Relaxed surfaces of Sr2ZnWO6 (I4/m)

Miller indices refer to the conventional cell with roughly a = 5.6 Å, c = 8.0 Å. A slab's termination, or an adsorbate's site, needn't be the most stable one. Unless it was free, the lattice is the bulk crystal's, which may come from another functional.

A (101) slab (36 O, 12 Sr, 6 W and 6 Zn atoms), relaxed in r2SCAN:
60
Lattice="5.5755 0 0 0 9.7763 0 0 0 29.1396" pbc="T T F"
Zn 0.134 0.012 8.314
O 1.912 9.398 8.603
O 4.442 8.569 8.836
O 5.293 1.731 8.9
O 1.418 3.902 8.915
O 2.438 6.704 8.916
O 4.286 4.286 9.023
Sr 0.006 6.413 9.001
Sr 2.82 1.883 9.116
W 0.011 3.384 9.939
W 2.805 8.195 9.881
O 1.247 7.841 10.937
O 3.07 0.028 11.004
O 1.239 2.361 11.11
O 0.258 4.924 11.102
Sr 2.807 4.935 11.093
O 3.94 7.225 11.087
O 4.165 2.737 11.17
Sr 5.542 0.199 11.327
Zn 2.789 1.738 12.289
Zn 0 6.63 12.287
Sr 0.004 3.38 13.375
O 1.629 6.013 13.399
Sr 2.783 8.255 13.372
O 5.34 8.348 13.446
O 1.458 0.683 13.47
O 4.353 1.098 13.489
O 2.561 3.449 13.488
O 4.295 5.55 13.514
W 0 0.119 14.57
W 2.788 5.007 14.57
O 1.281 4.463 15.626
O 0.236 1.665 15.693
O 3.947 4 15.74
O 3.015 6.564 15.651
O 1.223 8.916 15.651
O 4.117 9.33 15.669
Sr 2.792 1.758 15.768
Sr 5.572 6.633 15.764
Zn 0 3.384 16.853
Zn 2.786 8.275 16.851
Sr 0.033 0.038 17.813
Sr 2.768 5.078 18.047
O 5.318 5.089 18.037
O 1.41 7.276 17.97
O 4.337 7.652 18.03
O 2.506 0.209 18.136
O 1.636 2.788 18.053
O 4.328 2.173 18.203
W 5.565 6.629 19.201
W 2.77 1.818 19.259
Sr 2.755 8.13 20.024
Sr 5.569 3.6 20.139
O 1.29 5.727 20.117
O 3.137 3.309 20.224
O 4.158 6.112 20.224
O 0.282 8.283 20.24
O 1.134 1.445 20.304
O 3.663 0.615 20.537
Zn 5.441 0.225 20.825

A (101) slab (18 O, 6 Sr, 3 W and 3 Zn atoms), relaxed in r2SCAN with the first 10 atoms held:
30
Lattice="5.5755 0 0 -2.7877 4.8881 0 0 0 28.1378" pbc="T T F"
Zn 2.788 1.708 12.28
O 4.474 1.013 13.282
Sr 0 3.358 13.425
O 2.788 3.429 13.474
O 1.568 0.747 13.665
W 0 0.119 14.57
O 1.22 4.378 15.475
O 0 1.696 15.665
Sr 2.788 1.768 15.715
O -1.686 4.112 15.858
Zn -2.712 4.88 7.959
O -1.025 4.299 8.626
O -0.193 1.673 8.825
O 1.62 3.782 8.884
Sr 2.825 1.63 9.007
W 0.028 3.285 9.878
O -1.499 2.759 10.863
O 0.188 4.859 10.953
O 1.198 2.324 11.055
Sr 0.01 0.045 11.309
Zn 0.013 3.419 16.976
O 1.689 2.774 17.85
O 2.64 0.262 17.971
O -1.238 2.364 18.104
Sr 0.013 0.166 18.174
W 2.806 1.807 19.306
O 1.223 1.334 20.071
Sr -0.013 3.446 20.183
O 3.054 3.388 20.172
O 3.912 0.742 20.26

A (112) slab (24 O, 8 Sr, 4 W and 4 Zn atoms), relaxed in r2SCAN with the first 16 atoms held:
40
Lattice="5.6272 0 0 0 7.8849 0 0 0 26.5334" pbc="T T F"
O 0.334 5.83 11.625
Zn 0.103 0 11.86
Sr 2.917 1.971 11.86
W 0.103 3.942 11.86
Sr 2.917 5.914 11.86
O 5.499 2.055 12.096
O 1.473 3.942 13.206
O 4.408 4.272 13.207
O 1.598 0 13.328
O 4.291 7.555 13.326
O 3.199 1.888 14.438
W 2.968 0 14.673
Sr 0.154 1.971 14.673
Zn 2.968 3.942 14.673
Sr 0.154 5.914 14.673
O 2.737 5.997 14.909
O 4.254 7.65 7.793
O 1.414 0.078 7.853
W 2.878 0.065 8.888
O 3.094 2.005 8.877
Sr 0.098 6.183 9.148
Sr 0.039 1.746 9.167
O 2.669 5.899 9.183
Zn 2.868 3.959 9.257
O 4.243 0.002 10.424
O 1.588 0.241 10.463
O 1.369 3.586 10.454
O 4.39 3.961 10.481
O 1.702 0.357 16.079
O 1.483 3.701 16.07
O 4.456 3.941 16.109
O 4.308 7.867 16.052
O 0.402 5.928 17.35
Zn 0.203 7.868 17.276
Sr 3.032 2.197 17.366
Sr 2.973 5.644 17.386
W 0.193 3.878 17.646
O 5.605 1.937 17.657
O 1.657 3.864 18.68
O 4.444 4.177 18.74

A (110) slab (36 O, 12 Sr, 6 W and 6 Zn atoms), relaxed in r2SCAN:
60
Lattice="7.8849 0 0 0 8.0305 0 0 0 27.2274" pbc="T T F"
O 3.475 0 7.729
O 0.173 4.015 7.787
Sr 1.926 1.973 8.108
Sr 1.926 6.058 8.108
O 5.913 0 9.269
O 2.091 4.015 9.382
W 4.123 0 9.469
O 3.899 1.903 9.641
W 7.797 4.015 9.593
O 3.899 6.128 9.641
O 0.064 2.103 9.722
O 0.064 5.928 9.722
O 1.893 0 9.758
Zn 7.82 0 9.822
Zn 3.99 4.015 9.788
O 5.972 4.015 9.882
O 4.158 0 11.437
O 0.376 4.015 11.498
Sr 2.011 1.99 11.596
Sr 5.873 2.01 11.628
Sr 2.011 6.041 11.596
Sr 5.873 6.02 11.628
O 7.437 0 11.74
O 3.714 4.015 11.748
O 1.85 0 13.268
O 5.874 4.015 13.293
Zn 3.915 0 13.637
W 7.859 0 13.599
O 7.876 1.92 13.609
O 3.951 2.095 13.618
Zn 0.027 4.015 13.59
W 3.968 4.015 13.629
O 3.951 5.936 13.618
O 7.876 6.11 13.609
O 5.954 0 13.935
O 2.092 4.015 13.96
O 0.229 0 15.479
O 4.39 4.015 15.487
Sr 1.932 2.025 15.631
Sr 5.954 2.005 15.599
Sr 1.932 6.005 15.631
Sr 5.954 6.026 15.599
O 3.567 0 15.73
O 7.67 4.015 15.79
O 5.855 0 17.346
Zn 7.837 0 17.439
Zn 4.007 4.015 17.406
O 3.878 1.912 17.506
O 2.05 4.015 17.47
O 3.878 6.118 17.506
W 4.03 0 17.634
O 0.044 2.112 17.587
O 0.044 5.918 17.587
O 1.852 0 17.845
W 7.704 4.015 17.758
O 5.914 4.015 17.958
Sr 2.017 2.042 19.119
Sr 2.017 5.988 19.119
O 3.77 0 19.44
O 0.467 4.015 19.498
